Relaxed structures from a DFT study of interstitial C in Ge (Fd-3m)

They can include metastable forms and reference structures, such as a clean host or a free molecule. Learned potentials proposed many of the starting structures, and made any amorphous part.

A periodic cell (CGe216, charge +1, net moment 1 μB), relaxed in HSE06:
217
Lattice="-16.9712 0.0001 0 -0.0001 16.9732 0 0 0 -16.9735" pbc="T T T"
Ge -16.273 0.714 -16.269
Ge -10.605 0.706 -16.268
Ge -13.431 3.543 -16.27
Ge -7.77 3.523 -16.269
Ge -2.13 3.581 -16.3
Ge -16.258 6.387 -16.29
Ge -10.596 6.355 -16.272
Ge -4.958 6.368 -16.274
Ge -13.417 9.182 -16.285
Ge -7.779 9.198 -16.269
Ge -2.124 9.181 -16.28
Ge -16.24 11.954 -16.325
Ge -10.599 12.029 -16.274
Ge -4.949 12.025 -16.264
Ge -13.437 14.852 -16.265
Ge -7.767 14.856 -16.261
Ge -4.868 0.693 -16.184
Ge -2.101 14.861 -16.239
Ge -12.023 2.122 -14.858
Ge -0.66 2.229 -14.91
Ge -9.187 4.937 -14.855
Ge -14.822 5.003 -14.88
Ge -3.541 4.968 -14.856
Ge -11.996 7.785 -14.863
Ge -6.375 7.774 -14.857
Ge -0.707 7.778 -14.862
Ge -14.835 10.578 -14.867
Ge -9.181 10.622 -14.855
Ge -3.551 10.581 -14.867
Ge -0.727 13.313 -14.934
Ge -12.014 13.437 -14.856
Ge -14.851 16.283 -14.851
Ge -9.189 16.268 -14.853
Ge -6.353 2.116 -14.845
Ge -6.344 13.451 -14.846
Ge -3.388 16.295 -14.703
Ge -16.111 14.589 -13.591
Ge -16.235 3.616 -13.466
Ge -13.377 11.955 -13.462
Ge -13.433 0.714 -13.429
Ge -7.775 0.706 -13.436
Ge -10.605 3.531 -13.438
Ge -4.984 3.58 -13.445
Ge -13.412 6.387 -13.444
Ge -7.789 6.365 -13.441
Ge -2.126 6.376 -13.441
Ge -16.255 9.177 -13.446
Ge -10.578 9.187 -13.446
Ge -4.964 9.181 -13.439
Ge -7.77 12.035 -13.435
Ge -2.127 11.965 -13.442
Ge -10.605 14.853 -13.44
Ge -4.923 14.861 -13.416
Ge -2.012 0.974 -13.327
Ge -14.792 2.229 -12.07
C -0.707 0.359 -12.023
Ge -9.193 2.117 -12.023
Ge -3.595 2.229 -11.975
Ge -12 4.971 -12.032
Ge -6.386 4.97 -12.013
Ge -0.708 4.976 -12.023
Ge -14.839 7.778 -12.023
Ge -9.193 7.77 -12.023
Ge -3.547 7.778 -12.022
Ge -11.986 10.574 -12.017
Ge -6.4 10.574 -12.028
Ge -0.708 10.569 -12.023
Ge -14.769 13.314 -12.003
Ge -3.618 13.313 -12.042
Ge -9.193 13.441 -12.023
Ge -0.708 15.483 -12.022
Ge -12.022 16.263 -12.026
Ge -6.365 16.263 -12.019
Ge -16.374 0.974 -10.718
Ge -10.611 0.706 -10.609
Ge -4.954 0.714 -10.616
Ge -7.781 3.531 -10.607
Ge -13.402 3.581 -10.6
Ge -2.151 3.616 -10.579
Ge -16.26 6.376 -10.604
Ge -10.597 6.365 -10.605
Ge -4.975 6.387 -10.601
Ge -13.422 9.181 -10.606
Ge -7.808 9.187 -10.6
Ge -2.131 9.177 -10.599
Ge -16.259 11.965 -10.603
Ge -10.617 12.035 -10.61
Ge -5.009 11.954 -10.584
Ge -13.464 14.862 -10.628
Ge -7.782 14.853 -10.605
Ge -2.276 14.589 -10.454
Ge -14.998 16.296 -9.342
Ge -12.033 2.116 -9.2
Ge -6.364 2.122 -9.187
Ge -9.199 4.937 -9.19
Ge -14.845 4.968 -9.189
Ge -3.565 5.003 -9.165
Ge -12.011 7.774 -9.188
Ge -6.39 7.785 -9.182
Ge -0.708 7.778 -9.183
Ge -14.835 10.581 -9.178
Ge -9.205 10.622 -9.19
Ge -3.551 10.578 -9.179
Ge -6.373 13.436 -9.189
Ge -12.042 13.451 -9.2
Ge -9.197 16.268 -9.192
Ge -3.536 16.283 -9.194
Ge -0.755 2.229 -9.135
Ge -0.688 13.314 -9.112
Ge -13.517 0.693 -7.861
Ge -7.781 0.706 -7.777
Ge -2.113 0.714 -7.776
Ge -10.616 3.523 -7.776
Ge -4.955 3.543 -7.775
Ge -13.428 6.368 -7.771
Ge -7.79 6.355 -7.773
Ge -2.129 6.387 -7.755
Ge -16.262 9.181 -7.765
Ge -10.608 9.198 -7.777
Ge -4.969 9.182 -7.76
Ge -13.437 12.025 -7.781
Ge -7.787 12.028 -7.771
Ge -16.285 14.862 -7.807
Ge -10.619 14.856 -7.784
Ge -4.949 14.852 -7.78
Ge -16.256 3.581 -7.745
Ge -2.146 11.955 -7.721
Ge -14.856 2.116 -6.377
Ge -9.197 2.117 -6.363
Ge -3.543 2.122 -6.366
Ge -12.02 4.945 -6.363
Ge -6.373 4.947 -6.356
Ge -14.844 7.774 -6.354
Ge -9.196 7.78 -6.363
Ge -12.022 10.612 -6.365
Ge -6.373 10.614 -6.356
Ge -9.203 13.445 -6.363
Ge -3.541 13.436 -6.357
Ge -14.856 13.451 -6.385
Ge -12.066 16.275 -6.409
Ge -6.367 16.264 -6.363
Ge -0.711 16.263 -6.365
Ge -0.717 4.97 -6.344
Ge -3.547 7.785 -6.34
Ge -0.702 10.574 -6.33
Ge -16.265 0.706 -4.954
Ge -10.626 0.701 -4.969
Ge -13.433 3.523 -4.959
Ge -10.608 6.364 -4.951
Ge -13.433 9.198 -4.95
Ge -16.266 12.035 -4.96
Ge -10.607 12.023 -4.95
Ge -13.441 14.856 -4.962
Ge -4.953 0.706 -4.948
Ge -7.784 3.53 -4.945
Ge -2.123 3.531 -4.948
Ge -16.261 6.365 -4.94
Ge -4.956 6.355 -4.939
Ge -7.782 9.192 -4.948
Ge -2.13 9.187 -4.921
Ge -4.958 12.028 -4.942
Ge -7.782 14.853 -4.947
Ge -2.125 14.853 -4.947
Ge -12.02 2.117 -3.54
Ge -6.366 2.117 -3.532
Ge -0.707 2.117 -3.536
Ge -14.847 4.937 -3.542
Ge -3.54 4.937 -3.53
Ge -9.193 4.952 -3.536
Ge -12.02 7.78 -3.539
Ge -6.366 7.78 -3.533
Ge -0.708 7.77 -3.536
Ge -14.846 10.622 -3.548
Ge -9.193 10.609 -3.536
Ge -3.54 10.622 -3.524
Ge -12.019 13.445 -3.546
Ge -6.367 13.445 -3.526
Ge -0.708 13.441 -3.536
Ge -14.849 16.268 -3.54
Ge -9.193 16.271 -3.536
Ge -3.537 16.267 -3.532
Ge -16.256 9.187 -2.151
Ge -13.433 0.706 -2.123
Ge -7.759 0.701 -2.102
Ge -2.121 0.706 -2.118
Ge -16.263 3.531 -2.124
Ge -10.602 3.53 -2.127
Ge -4.953 3.523 -2.113
Ge -13.43 6.355 -2.133
Ge -7.778 6.364 -2.121
Ge -2.125 6.365 -2.132
Ge -10.605 9.192 -2.124
Ge -4.953 9.198 -2.121
Ge -13.428 12.029 -2.13
Ge -7.779 12.023 -2.121
Ge -2.12 12.035 -2.112
Ge -16.261 14.853 -2.124
Ge -10.605 14.853 -2.124
Ge -4.945 14.856 -2.11
Ge -14.843 2.122 -0.706
Ge -9.189 2.117 -0.709
Ge -3.529 2.116 -0.695
Ge -12.013 4.947 -0.715
Ge -6.366 4.945 -0.708
Ge -0.698 4.971 -0.728
Ge -14.839 7.785 -0.732
Ge -9.19 7.78 -0.708
Ge -3.542 7.774 -0.717
Ge -12.013 10.614 -0.715
Ge -6.365 10.612 -0.707
Ge -0.713 10.574 -0.743
Ge -14.846 13.436 -0.715
Ge -9.183 13.445 -0.709
Ge -3.53 13.451 -0.687
Ge -12.02 16.264 -0.709
Ge -6.32 16.275 -0.662
Ge -0.704 16.263 -0.707

A periodic cell (CGe216, charge -1, net moment 1 μB), relaxed in HSE06:
217
Lattice="-16.9712 0.0001 0 -0.0001 16.9732 0 0 0 -16.9735" pbc="T T T"
Ge -16.097 11.864 -16.425
Ge -16.268 0.707 -16.272
Ge -10.622 0.708 -16.265
Ge -4.935 0.703 -16.269
Ge -13.446 3.539 -16.269
Ge -7.798 3.494 -16.261
Ge -2.113 3.549 -16.268
Ge -10.589 6.341 -16.262
Ge -16.26 6.389 -16.279
Ge -7.79 9.191 -16.257
Ge -10.597 12.029 -16.26
Ge -4.995 12.033 -16.255
Ge -2.116 14.827 -16.28
Ge -13.413 14.866 -16.27
Ge -7.788 14.869 -16.26
Ge -5.074 6.287 -16.214
Ge -2.373 9.117 -16.161
Ge -13.338 9.164 -16.217
Ge -0.682 13.277 -15.011
Ge -12.041 2.118 -14.851
Ge -0.707 2.124 -14.852
Ge -14.857 4.966 -14.853
Ge -0.729 7.813 -14.884
Ge -14.861 16.249 -14.863
Ge -3.519 16.252 -14.854
Ge -6.352 2.111 -14.848
Ge -9.188 4.927 -14.842
Ge -3.545 4.946 -14.848
Ge -11.955 7.754 -14.807
Ge -6.413 7.768 -14.814
Ge -14.777 10.575 -14.832
Ge -9.191 10.611 -14.838
Ge -3.639 10.625 -14.776
Ge -12.016 13.44 -14.849
Ge -6.387 13.451 -14.838
Ge -9.204 16.276 -14.847
Ge -2.118 6.377 -13.453
Ge -16.264 9.198 -13.454
Ge -2.116 12.009 -13.462
Ge -16.286 14.756 -13.532
Ge -13.453 0.696 -13.44
Ge -7.777 0.707 -13.435
Ge -2.116 0.7 -13.439
Ge -16.265 3.541 -13.437
Ge -10.619 3.525 -13.434
Ge -4.942 3.527 -13.427
Ge -7.802 6.348 -13.404
Ge -13.431 6.363 -13.431
Ge -10.573 9.189 -13.4
Ge -5.01 9.182 -13.386
Ge -13.413 12.019 -13.423
Ge -7.788 12.028 -13.419
Ge -10.61 14.857 -13.432
Ge -4.947 14.852 -13.437
Ge -0.696 16.212 -12.077
Ge -14.856 2.117 -12.024
Ge -9.193 2.12 -12.021
Ge -3.528 2.115 -12.015
Ge -12.026 4.942 -12.015
Ge -6.355 4.945 -12.011
Ge -0.715 4.955 -12.026
Ge -14.861 7.777 -12.028
Ge -9.185 7.769 -11.978
Ge -3.536 7.779 -12.02
Ge -12.017 10.598 -12.012
Ge -6.393 10.61 -11.986
Ge -0.708 10.604 -12.03
Ge -14.861 13.425 -12.039
Ge -9.204 13.442 -12.013
Ge -3.519 13.435 -12.037
Ge -12.03 16.266 -12.022
Ge -6.362 16.267 -12.022
Ge -16.273 0.678 -10.638
Ge -10.61 0.706 -10.609
Ge -4.95 0.709 -10.606
Ge -13.443 3.531 -10.604
Ge -7.779 3.536 -10.604
Ge -2.118 3.537 -10.602
Ge -16.269 6.363 -10.603
Ge -10.621 6.36 -10.59
Ge -4.936 6.36 -10.598
Ge -13.447 9.191 -10.606
Ge -7.772 9.187 -10.57
Ge -2.115 9.189 -10.605
Ge -16.268 12.017 -10.609
Ge -10.622 12.024 -10.607
Ge -4.935 12.02 -10.612
Ge -13.453 14.849 -10.62
Ge -2.116 14.85 -10.615
Ge -7.777 14.853 -10.608
Ge -12.021 2.123 -9.193
Ge -6.362 2.126 -9.189
Ge -0.698 2.111 -9.204
Ge -14.855 4.945 -9.189
Ge -9.19 4.952 -9.187
Ge -3.518 4.958 -9.174
Ge -12.043 7.771 -9.185
Ge -6.334 7.779 -9.17
Ge -0.706 7.779 -9.178
Ge -14.862 10.6 -9.185
Ge -9.21 10.608 -9.209
Ge -3.524 10.608 -9.188
Ge -12.041 13.438 -9.197
Ge -6.352 13.441 -9.205
Ge -0.707 13.437 -9.191
Ge -14.856 16.265 -9.198
Ge -9.194 16.268 -9.195
Ge -3.528 16.274 -9.201
Ge -13.443 0.711 -7.785
Ge -7.779 0.712 -7.78
Ge -2.118 0.714 -7.779
Ge -16.278 3.545 -7.771
Ge -10.608 3.54 -7.776
Ge -4.942 3.54 -7.776
Ge -13.462 6.37 -7.762
Ge -7.766 6.364 -7.775
Ge -16.248 9.174 -7.753
Ge -10.601 9.187 -7.8
Ge -13.446 12.02 -7.776
Ge -7.798 12.028 -7.821
Ge -2.113 12.021 -7.767
Ge -16.265 14.852 -7.774
Ge -10.619 14.854 -7.79
Ge -4.942 14.861 -7.789
Ge -2.091 6.352 -7.744
Ge -4.915 9.192 -7.75
Ge -14.855 2.127 -6.37
Ge -9.19 2.128 -6.364
Ge -3.518 2.142 -6.357
Ge -12.036 4.946 -6.369
Ge -6.348 4.958 -6.358
Ge -9.196 7.772 -6.373
Ge -11.994 10.608 -6.396
Ge -6.413 10.604 -6.416
Ge -0.699 10.6 -6.351
Ge -9.188 13.447 -6.388
Ge -3.545 13.441 -6.369
Ge -12.026 16.274 -6.373
Ge -6.356 16.277 -6.371
Ge -0.715 16.263 -6.36
Ge -0.624 5.013 -6.302
Ge -14.903 7.716 -6.307
Ge -3.484 7.788 -6.316
Ge -14.857 13.435 -6.35
Ge -16.269 0.712 -4.952
Ge -10.621 0.725 -4.955
Ge -4.936 0.718 -4.956
Ge -7.766 3.54 -4.951
Ge -2.091 3.572 -4.963
Ge -10.607 6.353 -4.962
Ge -13.385 9.157 -5.027
Ge -7.787 9.19 -4.961
Ge -10.589 12.026 -4.974
Ge -5.074 12.074 -5.028
Ge -13.431 14.858 -4.952
Ge -7.802 14.884 -4.968
Ge -13.462 3.553 -4.945
Ge -4.937 6.378 -4.938
Ge -2.143 9.277 -4.879
Ge -16.26 12.009 -4.926
Ge -2.118 14.836 -4.938
Ge -16.449 6.579 -4.736
Ge -14.903 5.009 -3.599
Ge -14.668 10.664 -3.628
Ge -3.702 10.686 -3.629
Ge -11.955 13.482 -3.561
Ge -12.043 2.131 -3.544
Ge -6.334 2.146 -3.536
Ge -0.706 2.137 -3.536
Ge -9.196 4.942 -3.543
Ge -3.484 4.999 -3.527
Ge -12.007 7.771 -3.544
Ge -6.375 7.78 -3.535
Ge -9.192 10.611 -3.545
Ge -0.729 13.405 -3.502
Ge -6.413 13.474 -3.547
Ge -14.861 16.261 -3.539
Ge -9.185 16.311 -3.547
Ge -3.536 16.268 -3.536
Ge -0.915 8.347 -2.968
Ge -13.384 6.288 -2.159
Ge -13.338 12.071 -2.151
Ge -2.373 12.128 -2.198
Ge -13.447 0.709 -2.125
Ge -7.772 0.745 -2.128
Ge -2.115 0.71 -2.127
Ge -10.6 3.515 -2.128
Ge -16.248 3.562 -2.142
Ge -4.915 3.565 -2.123
Ge -7.787 6.354 -2.126
Ge -10.595 9.187 -2.128
Ge -4.97 9.196 -2.119
Ge -7.791 12.032 -2.124
Ge -16.264 14.835 -2.117
Ge -10.573 14.889 -2.126
Ge -5.01 14.903 -2.133
Ge -2.143 6.436 -2.038
Ge -15.813 9.334 -1.981
Ge -1.495 10.142 -1.174
Ge -14.862 2.131 -0.715
Ge -9.21 2.107 -0.708
Ge -3.524 2.127 -0.707
Ge -11.994 4.919 -0.708
Ge -6.412 4.9 -0.712
Ge -0.699 4.965 -0.715
Ge -14.667 7.687 -0.652
Ge -9.191 7.771 -0.705
C -16.65 10.566 -0.749
Ge -11.994 10.608 -0.708
Ge -6.387 10.607 -0.708
Ge -14.777 13.456 -0.741
Ge -9.191 13.45 -0.704
Ge -3.639 13.513 -0.69
Ge -12.017 16.276 -0.717
Ge -6.394 16.303 -0.705
Ge -0.708 16.259 -0.712
Ge -3.702 7.686 -0.629

A periodic cell (CGe216), relaxed in HSE06:
217
Lattice="-16.9712 0.0001 0 -0.0001 16.9732 0 0 0 -16.9735" pbc="T T T"
Ge -10.614 0.704 -16.261
Ge -13.439 3.538 -16.262
Ge -7.769 3.52 -16.265
Ge -2.129 3.602 -16.318
Ge -16.257 6.383 -16.287
Ge -10.599 6.351 -16.27
Ge -4.962 6.368 -16.271
Ge -13.417 9.182 -16.285
Ge -7.782 9.199 -16.267
Ge -2.125 9.179 -16.278
Ge -16.241 11.942 -16.338
Ge -10.601 12.033 -16.272
Ge -4.95 12.025 -16.261
Ge -7.765 14.859 -16.258
Ge -16.289 0.71 -16.242
Ge -4.857 0.693 -16.177
Ge -13.461 14.868 -16.241
Ge -2.102 14.859 -16.228
Ge -0.698 2.234 -14.918
Ge -9.191 4.931 -14.853
Ge -14.834 4.991 -14.867
Ge -3.543 4.967 -14.859
Ge -11.998 7.783 -14.862
Ge -6.38 7.772 -14.856
Ge -0.709 7.773 -14.86
Ge -14.835 10.577 -14.866
Ge -9.183 10.624 -14.854
Ge -3.554 10.577 -14.863
Ge -0.727 13.286 -14.946
Ge -12.02 13.44 -14.857
Ge -12.04 2.109 -14.845
Ge -6.347 2.116 -14.841
Ge -6.34 13.456 -14.841
Ge -14.899 16.265 -14.803
Ge -9.191 16.268 -14.849
Ge -3.368 16.314 -14.686
Ge -16.128 14.523 -13.576
Ge -16.24 3.584 -13.462
Ge -13.365 11.943 -13.46
Ge -13.46 0.71 -13.412
Ge -7.772 0.704 -13.434
Ge -10.611 3.525 -13.437
Ge -4.975 3.575 -13.437
Ge -13.414 6.383 -13.445
Ge -7.791 6.359 -13.439
Ge -2.124 6.367 -13.437
Ge -16.256 9.175 -13.445
Ge -10.573 9.181 -13.445
Ge -4.967 9.176 -13.438
Ge -7.768 12.037 -13.434
Ge -2.132 11.963 -13.441
Ge -10.609 14.852 -13.438
Ge -4.911 14.865 -13.418
Ge -1.964 0.97 -13.297
C -0.434 0.402 -12.295
Ge -0.664 15.574 -12.067
Ge -9.194 2.114 -12.021
Ge -14.784 2.233 -12.032
Ge -3.589 2.203 -11.983
Ge -11.987 4.985 -12.03
Ge -6.383 4.967 -12.016
Ge -0.708 4.956 -12.022
Ge -14.842 7.773 -12.021
Ge -9.182 7.775 -12.021
Ge -3.546 7.773 -12.021
Ge -11.979 10.564 -12.017
Ge -6.392 10.582 -12.026
Ge -0.708 10.57 -12.023
Ge -14.758 13.288 -12.003
Ge -3.597 13.333 -12.031
Ge -9.195 13.441 -12.021
Ge -12.03 16.262 -12.026
Ge -6.358 16.262 -12.017
Ge -16.405 0.971 -10.764
Ge -10.616 0.705 -10.608
Ge -4.954 0.714 -10.607
Ge -7.78 3.529 -10.606
Ge -13.384 3.602 -10.601
Ge -2.156 3.597 -10.574
Ge -16.264 6.367 -10.606
Ge -10.586 6.375 -10.604
Ge -4.974 6.383 -10.599
Ge -13.424 9.179 -10.605
Ge -7.801 9.195 -10.6
Ge -2.131 9.176 -10.599
Ge -16.26 11.963 -10.598
Ge -10.619 12.034 -10.609
Ge -4.996 11.967 -10.59
Ge -13.475 14.86 -10.628
Ge -7.781 14.854 -10.605
Ge -2.23 14.644 -10.498
Ge -15.016 16.314 -9.361
Ge -12.033 2.123 -9.2
Ge -6.367 2.119 -9.182
Ge -9.197 4.938 -9.19
Ge -14.843 4.967 -9.186
Ge -3.562 4.996 -9.168
Ge -12.012 7.773 -9.186
Ge -6.387 7.787 -9.183
Ge -0.709 7.773 -9.184
Ge -14.838 10.577 -9.175
Ge -9.205 10.623 -9.189
Ge -3.548 10.583 -9.181
Ge -6.37 13.437 -9.191
Ge -12.049 13.452 -9.202
Ge -9.199 16.267 -9.192
Ge -3.531 16.276 -9.198
Ge -0.748 2.204 -9.14
Ge -0.698 13.332 -9.131
Ge -13.525 0.693 -7.872
Ge -7.785 0.705 -7.772
Ge -2.123 0.714 -7.775
Ge -10.614 3.523 -7.774
Ge -4.956 3.543 -7.773
Ge -16.264 3.576 -7.754
Ge -13.43 6.369 -7.768
Ge -7.789 6.357 -7.773
Ge -2.131 6.383 -7.755
Ge -16.264 9.177 -7.763
Ge -10.609 9.199 -7.776
Ge -4.967 9.186 -7.762
Ge -13.441 12.025 -7.78
Ge -7.787 12.03 -7.772
Ge -16.283 14.865 -7.818
Ge -10.623 14.855 -7.785
Ge -4.946 14.853 -7.783
Ge -2.14 11.966 -7.732
Ge -14.86 2.117 -6.382
Ge -9.2 2.117 -6.357
Ge -3.548 2.119 -6.362
Ge -12.021 4.944 -6.362
Ge -6.374 4.947 -6.356
Ge -9.198 7.78 -6.362
Ge -12.024 10.613 -6.364
Ge -6.373 10.615 -6.357
Ge -9.204 13.446 -6.363
Ge -3.539 13.437 -6.359
Ge -14.861 13.456 -6.388
Ge -12.072 16.279 -6.415
Ge -6.367 16.262 -6.363
Ge -0.713 16.262 -6.371
Ge -0.715 4.968 -6.346
Ge -14.846 7.772 -6.349
Ge -3.547 7.787 -6.342
Ge -0.704 10.581 -6.337
Ge -16.268 0.705 -4.957
Ge -10.632 0.7 -4.967
Ge -13.436 3.52 -4.96
Ge -16.267 12.037 -4.961
Ge -13.444 14.859 -4.964
Ge -4.957 0.705 -4.944
Ge -7.787 3.531 -4.942
Ge -2.123 3.529 -4.949
Ge -16.263 6.36 -4.939
Ge -10.61 6.363 -4.949
Ge -4.957 6.357 -4.94
Ge -13.435 9.199 -4.947
Ge -7.782 9.193 -4.947
Ge -2.13 9.194 -4.928
Ge -10.609 12.025 -4.949
Ge -4.958 12.03 -4.943
Ge -7.784 14.854 -4.945
Ge -2.125 14.854 -4.948
Ge -12.026 2.114 -3.535
Ge -6.372 2.117 -3.529
Ge -0.709 2.114 -3.535
Ge -14.849 4.932 -3.538
Ge -3.54 4.938 -3.532
Ge -9.196 4.95 -3.532
Ge -12.023 7.778 -3.536
Ge -6.367 7.779 -3.531
Ge -0.709 7.775 -3.547
Ge -14.848 10.624 -3.546
Ge -9.194 10.609 -3.535
Ge -3.541 10.623 -3.524
Ge -12.021 13.447 -3.546
Ge -6.367 13.446 -3.525
Ge -0.709 13.441 -3.534
Ge -14.852 16.268 -3.538
Ge -9.197 16.271 -3.532
Ge -3.538 16.267 -3.53
Ge -16.256 9.18 -2.156
Ge -13.441 0.704 -2.115
Ge -7.762 0.7 -2.096
Ge -2.121 0.705 -2.113
Ge -16.264 3.525 -2.117
Ge -10.605 3.527 -2.123
Ge -4.955 3.523 -2.114
Ge -13.431 6.351 -2.13
Ge -7.78 6.363 -2.119
Ge -2.126 6.375 -2.142
Ge -10.606 9.192 -2.122
Ge -4.954 9.199 -2.12
Ge -13.43 12.033 -2.128
Ge -7.78 12.025 -2.12
Ge -2.121 12.034 -2.11
Ge -16.264 14.852 -2.12
Ge -10.61 14.855 -2.118
Ge -4.945 14.855 -2.106
Ge -0.713 10.563 -0.75
Ge -14.856 2.11 -0.689
Ge -9.194 2.114 -0.702
Ge -3.53 2.123 -0.695
Ge -12.019 4.94 -0.71
Ge -6.367 4.944 -0.707
Ge -0.699 4.985 -0.742
Ge -14.839 7.783 -0.73
Ge -9.193 7.778 -0.706
Ge -3.544 7.773 -0.716
Ge -12.014 10.617 -0.715
Ge -6.366 10.613 -0.705
Ge -14.844 13.44 -0.708
Ge -9.183 13.447 -0.707
Ge -3.528 13.452 -0.681
Ge -12.031 16.259 -0.698
Ge -6.315 16.279 -0.657
Ge -0.704 16.262 -0.699

The perfect supercell (Ge64), relaxed in HSE06:
64
Lattice="-11.3141 0.0001 0 -0.0001 11.3155 0 0 0 -11.3156" pbc="T T T"
Ge -10.608 0.706 -10.608
Ge -4.951 0.706 -10.608
Ge -7.78 3.535 -10.608
Ge -2.122 3.535 -10.608
Ge -10.608 6.364 -10.608
Ge -4.951 6.364 -10.608
Ge -7.78 9.193 -10.608
Ge -2.123 9.193 -10.608
Ge -6.363 2.123 -9.195
Ge -0.706 2.123 -9.195
Ge -9.192 4.952 -9.195
Ge -3.535 4.952 -9.195
Ge -6.363 7.78 -9.195
Ge -0.706 7.78 -9.195
Ge -9.192 10.609 -9.195
Ge -3.535 10.609 -9.195
Ge -7.78 0.706 -7.779
Ge -2.122 0.706 -7.779
Ge -10.608 3.535 -7.779
Ge -4.951 3.535 -7.779
Ge -7.78 6.364 -7.779
Ge -2.122 6.364 -7.779
Ge -10.608 9.193 -7.779
Ge -4.951 9.193 -7.779
Ge -9.192 2.123 -6.366
Ge -3.535 2.123 -6.366
Ge -6.363 4.952 -6.366
Ge -0.706 4.952 -6.366
Ge -9.192 7.781 -6.366
Ge -3.535 7.78 -6.366
Ge -6.363 10.609 -6.366
Ge -0.706 10.609 -6.366
Ge -10.608 0.706 -4.95
Ge -4.951 0.706 -4.95
Ge -7.78 3.535 -4.95
Ge -2.122 3.535 -4.95
Ge -10.608 6.364 -4.95
Ge -4.951 6.364 -4.95
Ge -7.78 9.193 -4.95
Ge -2.123 9.193 -4.95
Ge -6.363 2.123 -3.537
Ge -0.706 2.123 -3.537
Ge -9.192 4.952 -3.537
Ge -3.535 4.952 -3.537
Ge -6.363 7.78 -3.537
Ge -0.706 7.78 -3.537
Ge -9.192 10.609 -3.537
Ge -3.535 10.609 -3.537
Ge -7.78 0.706 -2.121
Ge -2.122 0.706 -2.121
Ge -10.608 3.535 -2.121
Ge -4.951 3.535 -2.121
Ge -7.78 6.364 -2.121
Ge -2.122 6.364 -2.121
Ge -10.608 9.193 -2.121
Ge -4.951 9.193 -2.121
Ge -9.192 2.123 -0.708
Ge -3.535 2.123 -0.708
Ge -6.363 4.952 -0.708
Ge -0.706 4.952 -0.708
Ge -9.192 7.781 -0.708
Ge -3.535 7.78 -0.708
Ge -6.363 10.609 -0.708
Ge -0.706 10.609 -0.708
